Relaxed point defects in Y2O3 (Pnma)

Each is one defect in a periodic cell, named by the atoms that it adds and removes. Nearby atoms may have rearranged, and its site needn't be the most stable one. Unless it was free, the lattice is the bulk crystal's, which may come from another functional.

One interstitial O atom (O73Y48), loosely relaxed in r2SCAN:
121
Lattice="5.9752 -9.9441 0 5.9752 9.9441 0 0 0 12.9259" pbc="T T T"
Y 10.273 -0.838 0.502
Y 4.436 -4.183 0.649
Y 4.435 2.506 0.646
O 1.001 -0.829 0.734
Y 4.45 -0.838 0.654
Y 10.404 2.446 0.685
Y 4.437 5.825 0.705
O 6.836 -7.49 0.797
O 6.76 -4.196 0.794
O 6.746 -0.835 0.782
O 6.764 2.519 0.793
O 6.844 5.812 0.806
O 8.941 -2.525 1.159
O 8.957 0.844 1.179
O 3.134 4.149 1.396
O 9.114 4.116 1.404
O 3.267 -2.512 1.48
O 3.258 0.835 1.471
Y 1.224 0.882 2.448
Y 7.09 -2.487 2.512
O 11.172 -0.162 2.524
Y 7.083 0.8 2.519
Y 7.22 7.368 2.464
O 5.19 8.309 2.464
Y 7.053 -5.781 2.563
Y 7.051 4.094 2.566
O 5.237 -4.161 2.85
O 5.235 2.474 2.848
O 5.197 -7.429 2.85
O 5.255 -0.839 2.85
O 5.2 5.716 2.858
O 8.21 -4.125 3.63
O 2.186 -0.837 3.625
O 8.255 -0.841 3.584
O 8.204 2.442 3.633
O 2.225 2.511 3.637
O 8.204 5.738 3.645
Y 4.069 -5.77 3.905
Y 4.123 -2.488 3.908
Y 4.106 0.805 3.899
Y 4.068 4.081 3.905
Y 10.029 -2.613 4.072
Y 10.023 0.932 4.059
O 6.126 -5.814 5.067
O 6.129 -2.496 5.082
O 6.128 0.812 5.081
O 6.115 4.127 5.086
O 6.06 -9.13 5.184
O 6.073 7.448 5.164
O 3.821 -0.842 5.632
O 3.818 2.457 5.649
O 3.819 -4.14 5.653
O 9.791 -0.846 5.66
O 9.773 2.515 5.682
O 3.796 5.747 5.687
Y 7.407 -7.476 5.806
Y 7.384 -4.166 5.841
Y 1.444 -0.841 5.794
Y 7.415 -0.843 5.806
Y 7.387 2.481 5.84
Y 7.405 5.79 5.817
Y 4.533 -5.803 7.131
Y 4.544 -2.495 7.115
Y 4.543 0.814 7.113
Y 4.537 4.121 7.133
Y 10.531 0.82 7.166
Y 4.556 7.442 7.175
O 8.127 -5.843 7.28
O 2.153 -2.482 7.272
O 8.15 -2.496 7.275
O 2.152 0.801 7.271
O 8.149 0.813 7.271
O 8.128 4.152 7.287
O 5.848 -4.154 7.834
O 5.834 -0.839 7.839
O 5.842 2.47 7.846
O 5.809 -7.459 7.892
O 5.824 5.778 7.873
O 5.786 9.104 7.955
Y 7.882 -4.155 9.05
Y 1.932 -0.842 9.018
Y 7.876 -0.84 9.018
Y 1.899 2.485 9.01
Y 7.883 2.474 9.047
Y 7.873 5.784 9.019
O 3.755 -5.789 9.294
O 3.77 -2.51 9.279
O 9.728 -2.501 9.306
O 3.769 0.828 9.279
O 9.725 0.821 9.305
O 3.758 4.117 9.293
O 6.728 -5.817 10.087
O 6.719 -2.488 10.054
O 0.773 0.821 10.064
O 6.723 0.81 10.057
O 6.728 4.135 10.09
O 6.747 7.444 10.07
Y 4.899 -0.841 10.345
Y 10.886 -0.839 10.299
Y 4.881 -7.457 10.367
Y 4.884 -4.149 10.366
Y 4.885 2.468 10.357
Y 4.877 5.779 10.382
O 8.75 -4.163 11.421
O 2.824 -0.84 11.405
O 8.761 2.487 11.439
O 2.844 -4.155 11.512
O 8.796 -0.839 11.489
O 2.847 2.483 11.509
O 5.133 -5.862 12.115
O 5.125 -2.508 12.097
O 5.126 0.832 12.094
O 11.125 0.823 12.079
O 5.133 4.194 12.123
O 5.15 7.44 12.085
Y 1.548 -2.483 12.201
Y 7.502 -2.511 12.238
Y 1.552 0.809 12.191
Y 7.504 0.834 12.242
Y 7.525 -5.814 12.259
Y 7.525 4.142 12.258
